Relaxed structures from a DFT study of As on Si's site next to a vacancy of C in SiC (P63mc)

They can include metastable forms and reference structures, such as a clean host or a free molecule. Learned potentials proposed many of the starting structures, and made any amorphous part.

A periodic cell (AsC199Si199, net moment 1 μB), relaxed in r2SCAN:
399
Lattice="15.3893 0 0 -7.6947 13.3275 0 0 0 20.1545" pbc="T T T"
Si 9.236 -0.001 -0.001
Si 12.314 0 0
Si 10.773 2.666 -0.001
Si -3.079 5.332 -0.001
Si 6.156 5.33 -0.001
Si 9.233 5.331 -0.001
Si -4.618 7.997 -0.001
Si -1.539 7.996 -0.001
Si 1.54 7.995 0
Si 4.617 7.996 0.002
Si 7.694 7.997 0
Si -6.155 10.662 -0.001
Si 0.002 10.66 -0.001
Si 3.08 10.661 0.001
Si 6.157 10.662 0.002
C 0.005 0.001 1.887
C 12.316 -0.001 1.89
C -1.54 2.668 1.886
C 1.543 2.663 1.881
C 4.624 2.664 1.879
C 7.698 2.664 1.886
C 10.773 2.666 1.888
C -0.003 5.33 1.886
C 3.079 5.326 1.887
C 6.156 5.329 1.889
C 9.233 5.331 1.889
C 12.309 5.332 1.889
C -4.617 7.997 1.889
C -1.539 7.996 1.888
C 1.542 7.993 1.89
C 4.617 7.994 1.892
C 7.694 7.997 1.89
C -6.154 10.663 1.889
C -3.075 10.659 1.886
C 0.004 10.658 1.888
C 3.082 10.66 1.891
C 6.158 10.663 1.892
C -4.612 13.322 1.879
C -1.533 13.324 1.884
C 1.544 13.326 1.888
Si 0.001 1.78 2.509
Si 3.089 1.771 2.5
Si 6.162 1.773 2.514
Si 9.236 1.775 2.518
Si 12.311 1.777 2.517
Si -1.542 4.444 2.516
Si 1.537 4.44 2.509
Si 4.618 4.437 2.517
Si 7.695 4.44 2.519
Si 10.771 4.443 2.519
Si -3.079 7.109 2.519
Si 0 7.108 2.517
Si 3.079 7.101 2.524
Si 6.156 7.106 2.52
Si 9.233 7.108 2.52
Si -4.615 9.774 2.518
Si -1.536 9.772 2.518
Si 1.543 9.77 2.52
Si 4.621 9.771 2.523
Si 7.697 9.774 2.52
Si -6.151 12.441 2.517
Si -3.071 12.436 2.514
Si 0.007 12.435 2.517
Si 3.083 12.437 2.52
Si 6.163 12.442 2.523
C -0.006 1.785 4.406
C 3.104 1.762 4.385
C 6.168 1.768 4.407
C 9.237 1.773 4.413
C 12.308 1.778 4.412
C -1.547 4.447 4.414
C 1.529 4.443 4.407
C 4.615 4.431 4.414
C 7.693 4.439 4.414
C 10.768 4.444 4.415
C -3.081 7.111 4.415
C -0.002 7.111 4.412
C 3.078 7.092 4.423
C 6.156 7.103 4.416
C 9.232 7.109 4.415
C -4.614 9.777 4.414
C -1.534 9.772 4.413
C 1.547 9.766 4.416
C 4.624 9.769 4.421
C 7.699 9.776 4.416
C -6.146 12.446 4.414
C -3.063 12.433 4.407
C 0.013 12.432 4.411
C 3.088 12.436 4.416
C 6.17 12.447 4.422
Si 0.019 0.022 5.042
Si 12.32 0.001 5.039
Si 1.563 2.651 5.001
Si 4.631 2.651 5.031
Si 7.699 2.661 5.037
Si 10.768 2.667 5.039
Si 13.839 2.671 5.027
Si -0.01 5.337 5.027
Si 3.068 5.304 5.042
Si 6.151 5.324 5.037
Si 9.228 5.332 5.039
Si 12.302 5.337 5.04
Si -4.62 8.001 5.039
Si -1.542 7.999 5.039
Si 1.542 7.988 5.039
Si 4.616 7.987 5.04
Si 7.693 7.997 5.038
Si -6.152 10.669 5.037
Si -3.071 10.661 5.037
Si 0.008 10.656 5.037
Si 3.085 10.658 5.04
Si 6.164 10.668 5.04
Si -4.597 13.322 5.031
Si -1.524 13.319 5.033
Si 1.549 13.324 5.037
C 12.326 0.006 6.929
C 0.067 0.108 6.928
C 4.66 2.629 6.916
C 7.699 2.66 6.927
C 10.753 2.67 6.928
C 13.761 2.673 6.918
C 3.018 5.219 6.929
C 6.145 5.318 6.926
C 9.219 5.335 6.928
C 12.287 5.345 6.931
C -0.051 5.405 6.919
C -1.552 8.011 6.928
C 1.541 7.981 6.929
C 4.605 7.97 6.93
C 7.689 8 6.927
C 10.762 8.007 6.928
C -6.15 10.678 6.926
C -3.071 10.661 6.927
C 0.013 10.651 6.927
C 3.088 10.656 6.929
C 6.173 10.685 6.93
C -4.563 13.309 6.915
C -1.504 13.307 6.922
C 1.555 13.322 6.927
Si 4.662 0.862 7.549
As 0.045 3.528 7.52
Si 7.712 0.882 7.557
Si 10.78 0.893 7.559
Si 13.861 0.907 7.561
Si 1.706 1.023 7.558
Si 3.046 3.343 7.559
Si 6.159 3.543 7.556
Si 9.222 3.556 7.559
Si 12.269 3.574 7.567
Si -1.577 6.246 7.567
Si 1.529 6.201 7.561
Si 4.588 6.165 7.56
Si 7.68 6.221 7.558
Si 10.752 6.231 7.56
Si -3.085 8.894 7.559
Si 0 8.877 7.559
Si 3.077 8.876 7.558
Si 6.155 8.886 7.559
Si 9.225 8.897 7.558
Si -1.525 11.539 7.557
Si 1.548 11.545 7.558
Si -4.605 11.553 7.556
Si 4.624 11.556 7.558
Si 7.727 11.603 7.56
C 4.628 0.882 9.448
C 1.55 0.905 9.463
C 7.699 0.887 9.453
C 10.773 0.892 9.455
C 13.851 0.902 9.455
C 3.069 3.537 9.464
C 6.151 3.55 9.452
C -0.037 3.575 9.529
C 9.225 3.557 9.455
C 12.293 3.563 9.459
C -1.556 6.231 9.459
C 1.528 6.212 9.455
C 4.605 6.209 9.452
C 7.684 6.222 9.454
C 10.76 6.227 9.456
C -3.085 8.891 9.455
C -0.003 8.883 9.455
C 3.074 8.883 9.453
C 6.151 8.888 9.452
C 9.227 8.893 9.454
C -1.535 11.547 9.453
C 1.541 11.549 9.454
C -4.616 11.557 9.452
C 4.617 11.555 9.453
C 7.698 11.566 9.452
Si 0.006 0.015 10.071
Si 3.084 0.007 10.078
Si 9.236 -0.001 10.077
Si 12.313 0.005 10.077
Si 1.532 2.669 10.104
Si 4.615 2.657 10.078
Si 7.69 2.664 10.077
Si 10.761 2.668 10.081
Si 13.822 2.674 10.096
Si 3.068 5.319 10.071
Si 6.148 5.326 10.076
Si 9.224 5.334 10.078
Si 12.298 5.339 10.083
Si -0.021 5.352 10.096
Si -1.547 8.005 10.081
Si 1.535 7.993 10.077
Si 4.612 7.992 10.072
Si 7.689 8 10.076
Si 10.765 8.004 10.078
Si -6.156 10.672 10.076
Si -3.079 10.667 10.077
Si 0.002 10.66 10.077
Si 3.079 10.661 10.076
Si 6.157 10.669 10.072
Si -1.533 13.324 10.077
C -0.001 0.007 11.965
C 3.079 0.004 11.968
C 6.157 -0.001 11.967
C 9.234 0 11.967
C 12.31 0.002 11.967
C 1.53 2.671 11.985
C 4.614 2.663 11.968
C 7.691 2.665 11.967
C 10.766 2.667 11.97
C 13.838 2.667 11.981
C -0.008 5.341 11.981
C 3.071 5.329 11.965
C 6.151 5.33 11.965
C 9.228 5.333 11.967
C 12.304 5.335 11.971
C -1.543 8.002 11.97
C 1.536 7.997 11.967
C 4.614 7.995 11.963
C 7.691 7.999 11.965
C 10.768 8.001 11.967
C -6.158 10.667 11.965
C -3.079 10.666 11.967
C 0 10.662 11.967
C 3.078 10.662 11.965
C 6.156 10.665 11.962
Si -0.008 1.78 12.605
Si 3.074 1.779 12.602
Si 6.153 1.776 12.598
Si 9.229 1.777 12.598
Si 12.303 1.777 12.604
Si -1.547 4.447 12.604
Si 1.533 4.449 12.605
Si 4.612 4.441 12.595
Si 7.69 4.443 12.597
Si 10.766 4.445 12.599
Si -3.083 7.113 12.599
Si -0.004 7.115 12.604
Si 3.075 7.107 12.595
Si 6.153 7.108 12.595
Si 9.229 7.11 12.597
Si -4.619 9.778 12.597
Si -1.541 9.777 12.598
Si 1.539 9.774 12.596
Si 4.617 9.773 12.593
Si 7.693 9.776 12.595
Si -6.157 12.444 12.595
Si -3.078 12.442 12.598
Si 0.001 12.439 12.597
Si 3.078 12.439 12.596
Si 6.156 12.442 12.595
C -0.005 1.778 14.498
C 3.076 1.778 14.495
C 6.154 1.777 14.493
C 9.231 1.777 14.493
C 12.306 1.777 14.498
C -1.543 4.445 14.498
C 1.535 4.446 14.498
C 4.614 4.443 14.492
C 7.692 4.443 14.492
C 10.769 4.444 14.495
C -3.081 7.111 14.494
C -0.002 7.112 14.498
C 3.076 7.109 14.492
C 6.154 7.109 14.491
C 9.231 7.109 14.493
C -4.618 9.776 14.492
C -1.54 9.776 14.493
C 1.539 9.774 14.492
C 4.617 9.774 14.49
C 7.693 9.775 14.491
C -6.157 12.441 14.492
C -3.079 12.441 14.493
C 0 12.439 14.493
C 3.077 12.439 14.492
C 6.155 12.44 14.491
Si 3.077 0.001 15.115
Si 6.155 0 15.115
Si 9.233 0 15.116
Si 12.31 0 15.117
Si 15.387 0.001 15.116
Si 1.536 2.667 15.117
Si 4.615 2.666 15.115
Si 7.693 2.666 15.115
Si 10.769 2.666 15.118
Si 13.846 2.667 15.119
Si -0.003 5.334 15.119
Si 3.076 5.333 15.116
Si 6.153 5.332 15.114
Si 9.23 5.332 15.116
Si 12.308 5.333 15.118
Si -4.62 7.999 15.116
Si -1.541 8 15.118
Si 1.539 7.998 15.117
Si 4.616 7.997 15.114
Si 7.692 7.998 15.115
Si -6.157 10.664 15.114
Si -3.079 10.664 15.115
Si 0 10.663 15.116
Si 3.078 10.662 15.115
Si 6.155 10.663 15.114
C -0.001 0 17.005
C 3.078 0 17.004
C 6.157 0 17.004
C 9.234 0 17.005
C 12.311 0 17.006
C 1.538 2.666 17.005
C 4.617 2.666 17.004
C 7.694 2.666 17.004
C 10.771 2.666 17.006
C 13.848 2.666 17.007
C -0.002 5.332 17.007
C 3.077 5.332 17.005
C 6.155 5.332 17.004
C 9.232 5.332 17.005
C 12.309 5.332 17.006
C -4.619 7.998 17.005
C -1.54 7.998 17.006
C 1.539 7.997 17.006
C 4.616 7.997 17.004
C 7.693 7.997 17.005
C -6.157 10.663 17.004
C -3.078 10.662 17.004
C 0.001 10.662 17.005
C 3.078 10.662 17.005
C 6.155 10.662 17.004
Si 1.539 0.888 17.633
Si 4.618 0.888 17.633
Si 7.695 0.888 17.634
Si 10.773 0.889 17.636
Si 13.85 0.889 17.636
Si -0.001 3.555 17.635
Si 3.078 3.554 17.633
Si 6.156 3.555 17.633
Si 9.233 3.555 17.635
Si 12.31 3.555 17.636
Si -1.541 6.221 17.636
Si 1.539 6.22 17.636
Si 4.616 6.22 17.635
Si 7.693 6.22 17.635
Si 10.77 6.221 17.636
Si -3.079 8.886 17.635
Si 0 8.885 17.636
Si 3.078 8.885 17.636
Si 6.155 8.886 17.636
Si 9.232 8.886 17.635
Si -4.617 11.55 17.633
Si -1.538 11.55 17.634
Si 1.54 11.55 17.635
Si 4.617 11.55 17.636
Si 7.694 11.551 17.635
C 1.541 0.887 19.528
C 4.619 0.887 19.527
C 7.697 0.888 19.529
C 10.775 0.888 19.531
C 13.852 0.889 19.531
C 0 3.554 19.529
C 3.08 3.553 19.528
C 6.158 3.554 19.527
C 9.234 3.555 19.53
C 12.311 3.555 19.53
C -1.54 6.22 19.53
C 1.539 6.218 19.531
C 4.617 6.219 19.531
C 7.694 6.22 19.531
C 10.771 6.22 19.531
C -3.078 8.884 19.53
C 0.001 8.883 19.531
C 3.079 8.884 19.532
C 6.155 8.885 19.532
C 9.233 8.885 19.531
C -4.616 11.548 19.527
C -1.537 11.549 19.529
C 1.541 11.549 19.531
C 4.618 11.55 19.532
C 7.695 11.55 19.531
Si 1.541 2.665 20.148
Si 4.62 2.665 20.148
Si -4.615 13.325 20.148
Si 0.002 0 20.152
Si -1.539 2.667 20.151
Si 7.697 2.665 20.152
Si -0.001 5.331 20.151
Si 3.079 5.329 20.152
Si -3.077 10.661 20.152
Si -1.536 13.326 20.151

A periodic cell (AsC199Si199, charge -1), relaxed in r2SCAN:
399
Lattice="15.3893 0 0 -7.6947 13.3275 0 0 0 20.1545" pbc="T T T"
Si 1.538 2.657 -0.001
Si 7.695 2.662 -0.001
Si 10.771 2.663 -0.002
Si 0.002 5.32 0.01
Si 3.074 5.319 0.012
Si 6.154 5.326 0.004
Si 9.232 5.328 0.001
Si 12.31 5.327 0.002
Si -1.539 7.99 0.004
Si 1.539 7.988 0.007
Si 4.614 7.989 0.007
Si 7.693 7.993 0.002
Si 10.771 7.993 0
Si 0.001 10.656 0.001
Si 3.078 10.656 0.002
Si 6.154 10.656 0
Si 1.539 13.324 -0.001
C 1.537 2.644 1.88
C 4.625 2.66 1.874
C 7.696 2.66 1.886
C 10.769 2.661 1.886
C 13.84 2.663 1.872
C 0.004 5.312 1.903
C 3.07 5.308 1.905
C 6.154 5.323 1.892
C 9.231 5.327 1.89
C 12.308 5.326 1.89
C -1.537 7.985 1.892
C 1.54 7.982 1.896
C 4.611 7.982 1.896
C 7.692 7.991 1.89
C 10.771 7.992 1.889
C -3.075 10.651 1.883
C 0.003 10.652 1.889
C 3.077 10.652 1.891
C 6.152 10.651 1.887
C 9.233 10.656 1.885
C -4.613 13.312 1.873
C -1.534 13.32 1.882
C 1.541 13.32 1.887
C 4.615 13.32 1.885
C 7.692 13.312 1.872
Si -0.015 1.762 2.497
Si 3.089 1.763 2.503
Si 6.157 1.769 2.517
Si 9.233 1.77 2.519
Si 12.308 1.77 2.514
Si -1.543 4.432 2.52
Si 4.616 4.428 2.526
Si 7.693 4.436 2.522
Si 10.77 4.437 2.521
Si -3.08 7.102 2.522
Si 0.001 7.091 2.527
Si 3.074 7.083 2.536
Si 6.154 7.099 2.525
Si 9.232 7.104 2.521
Si -4.617 9.77 2.518
Si -1.537 9.763 2.521
Si 1.54 9.76 2.524
Si 4.616 9.76 2.525
Si 7.694 9.769 2.52
Si -6.155 12.436 2.515
Si -3.073 12.429 2.512
Si 0.003 12.43 2.518
Si 3.079 12.43 2.52
Si 6.155 12.43 2.517
Si 1.535 4.399 2.553
C -0.053 1.745 4.355
C 3.117 1.746 4.364
C 6.167 1.765 4.41
C 9.233 1.769 4.412
C 12.295 1.768 4.409
C -1.55 4.433 4.417
C 4.618 4.424 4.42
C 7.694 4.436 4.417
C 10.767 4.439 4.416
C -3.082 7.104 4.417
C 0.001 7.085 4.422
C 3.071 7.066 4.434
C 6.155 7.098 4.419
C 9.232 7.106 4.416
C -4.616 9.773 4.412
C -1.534 9.76 4.415
C 1.542 9.754 4.419
C 4.615 9.753 4.42
C 7.696 9.772 4.414
C -6.153 12.444 4.407
C -3.059 12.42 4.398
C 0.01 12.425 4.411
C 3.078 12.426 4.413
C 6.149 12.422 4.408
C 1.528 4.359 4.472
Si 15.379 0.004 5.035
Si 4.622 2.646 5.04
Si 7.697 2.657 5.04
Si 10.765 2.661 5.039
Si 13.836 2.651 5.019
Si 0.001 5.3 5.041
Si 6.151 5.32 5.043
Si 9.229 5.33 5.04
Si 12.305 5.328 5.042
Si -4.62 8 5.039
Si -1.539 7.985 5.042
Si 1.541 7.972 5.047
Si 4.609 7.973 5.045
Si 7.692 7.997 5.039
Si 0.005 10.649 5.039
Si 3.079 10.648 5.04
Si -6.155 10.674 5.034
Si -3.072 10.658 5.036
Si 6.154 10.657 5.039
Si -4.591 13.323 5.022
Si -1.528 13.316 5.033
Si 1.543 13.318 5.037
Si 4.616 13.318 5.035
Si 1.521 2.484 5.097
Si 3.061 5.268 5.069
C 3.123 0.032 6.893
C 12.308 0.001 6.924
C 0.028 0.093 6.908
C 4.686 2.654 6.925
C 7.712 2.665 6.928
C 10.755 2.671 6.928
C 13.758 2.666 6.915
C 6.156 5.329 6.932
C 9.226 5.339 6.93
C 12.293 5.344 6.932
C -0.034 5.379 6.931
C -4.625 8.013 6.928
C -1.549 8.007 6.931
C 1.54 7.976 6.936
C 4.609 7.975 6.934
C 7.694 8.008 6.927
C -6.153 10.692 6.92
C -3.08 10.677 6.925
C 0.008 10.651 6.928
C 3.082 10.653 6.929
C 6.168 10.682 6.928
C -1.507 13.316 6.922
C 1.549 13.323 6.926
C 3.044 5.233 6.956
Si 1.698 1.256 7.343
Si 4.652 0.888 7.541
Si 13.855 0.895 7.545
As 0.057 3.493 7.54
Si -4.621 11.602 7.543
Si 7.721 11.629 7.545
Si 7.709 0.887 7.555
Si 10.775 0.892 7.555
Si 3.082 3.37 7.649
Si 6.175 3.551 7.558
Si 9.23 3.559 7.559
Si 12.276 3.569 7.563
Si -1.567 6.236 7.571
Si 1.543 6.193 7.573
Si 4.596 6.175 7.568
Si 7.688 6.23 7.559
Si 10.759 6.236 7.559
Si -3.086 8.905 7.556
Si 0.001 8.877 7.56
Si 3.077 8.875 7.56
Si 6.156 8.893 7.557
Si 9.228 8.914 7.554
Si -1.531 11.55 7.553
Si 1.544 11.546 7.556
Si 4.62 11.555 7.553
C 4.63 0.903 9.445
C 13.846 0.91 9.445
C 1.545 0.96 9.397
C -4.62 11.58 9.441
C 7.701 11.583 9.443
C 7.701 0.894 9.453
C 10.773 0.897 9.453
C -0.032 3.586 9.539
C 3.111 3.576 9.532
C 6.167 3.562 9.458
C 9.233 3.564 9.457
C 12.299 3.569 9.458
C -1.552 6.238 9.463
C 1.537 6.218 9.468
C 4.619 6.228 9.462
C 7.693 6.232 9.456
C 10.766 6.235 9.456
C -3.084 8.904 9.454
C -0.001 8.889 9.457
C 3.077 8.889 9.456
C 6.157 8.901 9.453
C 9.231 8.906 9.451
C -1.535 11.558 9.451
C 1.541 11.554 9.453
C 4.617 11.561 9.451
Si 0.027 0.049 10.034
Si 3.06 0.047 10.035
Si 6.156 0.01 10.072
Si 9.236 0.005 10.075
Si 12.317 0.012 10.07
Si 1.55 2.683 10.099
Si 4.633 2.674 10.097
Si 7.697 2.671 10.078
Si 10.767 2.673 10.079
Si 13.829 2.677 10.093
Si -3.087 5.344 10.082
Si 3.089 5.339 10.099
Si 6.157 5.336 10.079
Si 9.23 5.342 10.077
Si -0.015 5.358 10.1
Si -4.622 8.014 10.074
Si -1.547 8.014 10.079
Si 1.539 7.999 10.08
Si 4.621 8.005 10.075
Si 7.695 8.011 10.074
Si -6.155 10.691 10.064
Si -3.086 10.686 10.068
Si 0 10.668 10.075
Si 3.081 10.668 10.074
Si 6.166 10.685 10.065
C 0.004 0.021 11.948
C 3.075 0.02 11.948
C 6.158 0.007 11.965
C 9.235 0.005 11.966
C 12.312 0.009 11.963
C 1.536 2.684 11.989
C 4.627 2.669 11.985
C 7.697 2.671 11.97
C 10.77 2.672 11.97
C 13.841 2.673 11.981
C -3.082 5.341 11.971
C -0.004 5.349 11.986
C 3.078 5.348 11.988
C 6.156 5.338 11.97
C 9.232 5.339 11.968
C -4.619 8.008 11.965
C -1.542 8.009 11.97
C 1.539 8.005 11.971
C 4.618 8.006 11.968
C 7.695 8.007 11.965
C -6.156 10.677 11.958
C -3.081 10.676 11.961
C 0 10.669 11.966
C 3.08 10.669 11.965
C 6.159 10.675 11.959
Si -0.001 1.787 12.599
Si 3.077 1.787 12.599
Si 6.159 1.781 12.604
Si 9.233 1.782 12.598
Si 12.308 1.782 12.602
Si 4.617 4.449 12.603
Si 7.694 4.448 12.598
Si 10.77 4.449 12.598
Si -1.543 4.452 12.603
Si 1.538 4.457 12.609
Si -3.081 7.119 12.597
Si -0.002 7.122 12.606
Si 3.079 7.119 12.605
Si 6.156 7.116 12.596
Si 9.232 7.117 12.595
Si -4.619 9.787 12.59
Si -1.543 9.786 12.594
Si 1.54 9.781 12.597
Si 4.622 9.783 12.592
Si 7.697 9.786 12.589
Si 0 12.445 12.594
Si 3.081 12.445 12.594
Si -6.155 12.459 12.581
Si -3.084 12.455 12.585
Si 6.164 12.454 12.583
C -0.003 1.783 14.496
C 3.078 1.783 14.496
C 6.159 1.779 14.498
C 9.233 1.78 14.494
C 12.308 1.78 14.497
C -1.541 4.449 14.499
C 4.617 4.448 14.499
C 7.694 4.446 14.495
C 10.771 4.447 14.495
C 1.537 4.452 14.503
C -3.079 7.114 14.494
C -0.001 7.117 14.501
C 3.078 7.117 14.501
C 6.156 7.113 14.494
C 9.233 7.113 14.492
C -4.618 9.78 14.488
C -1.54 9.78 14.492
C 1.539 9.778 14.494
C 4.618 9.779 14.491
C 7.695 9.779 14.488
C -6.156 12.447 14.484
C -3.079 12.446 14.486
C 0 12.442 14.492
C 3.079 12.442 14.491
C 6.157 12.445 14.485
Si 0 0.005 15.111
Si 3.077 0.005 15.111
Si 6.155 0.002 15.114
Si 9.234 0.002 15.114
Si 12.312 0.002 15.113
Si -1.541 2.669 15.117
Si 1.538 2.671 15.117
Si 4.617 2.669 15.117
Si 7.695 2.668 15.117
Si 10.771 2.668 15.117
Si -3.08 5.337 15.118
Si -0.002 5.338 15.121
Si 3.078 5.337 15.121
Si 6.155 5.336 15.118
Si 9.232 5.336 15.116
Si -4.618 8.003 15.114
Si -1.541 8.003 15.118
Si 1.539 8.002 15.121
Si 4.618 8.002 15.118
Si 7.694 8.003 15.114
Si -6.156 10.67 15.108
Si -3.079 10.669 15.111
Si 0 10.666 15.115
Si 3.079 10.665 15.115
Si 6.157 10.668 15.11
C -0.001 -0.001 17.001
C 3.078 -0.001 17.001
C 9.234 -0.001 17.004
C 12.311 -0.001 17.003
C -1.541 2.667 17.005
C 1.538 2.666 17.005
C 4.617 2.666 17.006
C 7.695 2.666 17.005
C 10.771 2.666 17.005
C -3.079 5.334 17.006
C -0.001 5.333 17.01
C 3.077 5.332 17.01
C 6.155 5.333 17.007
C 9.233 5.333 17.006
C -4.618 7.998 17.004
C -1.54 7.997 17.008
C 1.539 7.996 17.011
C 4.617 7.997 17.008
C 7.694 7.998 17.004
C -6.156 10.663 16.999
C -3.078 10.662 17.001
C 0 10.661 17.005
C 3.078 10.661 17.005
C 6.155 10.662 17.001
C -1.539 13.326 17.003
Si 1.539 0.887 17.632
Si 4.617 0.887 17.633
Si 7.695 0.888 17.634
Si 10.773 0.888 17.634
Si 13.85 0.888 17.633
Si -0.001 3.554 17.637
Si 3.077 3.553 17.637
Si 6.156 3.555 17.635
Si 9.233 3.555 17.636
Si 12.309 3.555 17.634
Si -1.539 6.219 17.64
Si 1.538 6.218 17.642
Si 4.615 6.218 17.641
Si 7.694 6.221 17.637
Si 10.771 6.221 17.636
Si -3.079 8.885 17.635
Si 0 8.884 17.639
Si 3.078 8.884 17.639
Si 6.155 8.885 17.637
Si 9.233 8.886 17.634
Si -4.617 11.549 17.631
Si -1.539 11.549 17.634
Si 1.539 11.549 17.636
Si 4.617 11.549 17.635
Si 7.694 11.549 17.631
C 1.539 0.882 19.524
C 4.618 0.884 19.526
C 7.696 0.885 19.528
C 10.772 0.886 19.529
C 13.849 0.884 19.526
C -0.001 3.549 19.529
C 3.077 3.548 19.53
C 6.158 3.552 19.527
C 9.233 3.552 19.53
C 12.307 3.553 19.526
C -1.537 6.213 19.537
C 1.538 6.212 19.538
C 4.613 6.212 19.538
C 7.693 6.217 19.532
C 10.771 6.217 19.531
C -3.077 8.879 19.53
C 0.001 8.879 19.535
C 3.077 8.879 19.535
C 6.153 8.879 19.532
C 9.232 8.881 19.529
C -4.616 11.543 19.524
C -1.538 11.545 19.529
C 1.539 11.546 19.531
C 4.616 11.545 19.53
C 7.693 11.542 19.524
Si 4.62 2.662 20.149
Si 13.845 2.663 20.147
Si -4.617 13.319 20.147
Si 7.694 13.319 20.147
Si -3.077 10.656 20.152
Si 9.233 10.658 20.152
Si -1.538 13.323 20.151
Si 4.617 13.323 20.152
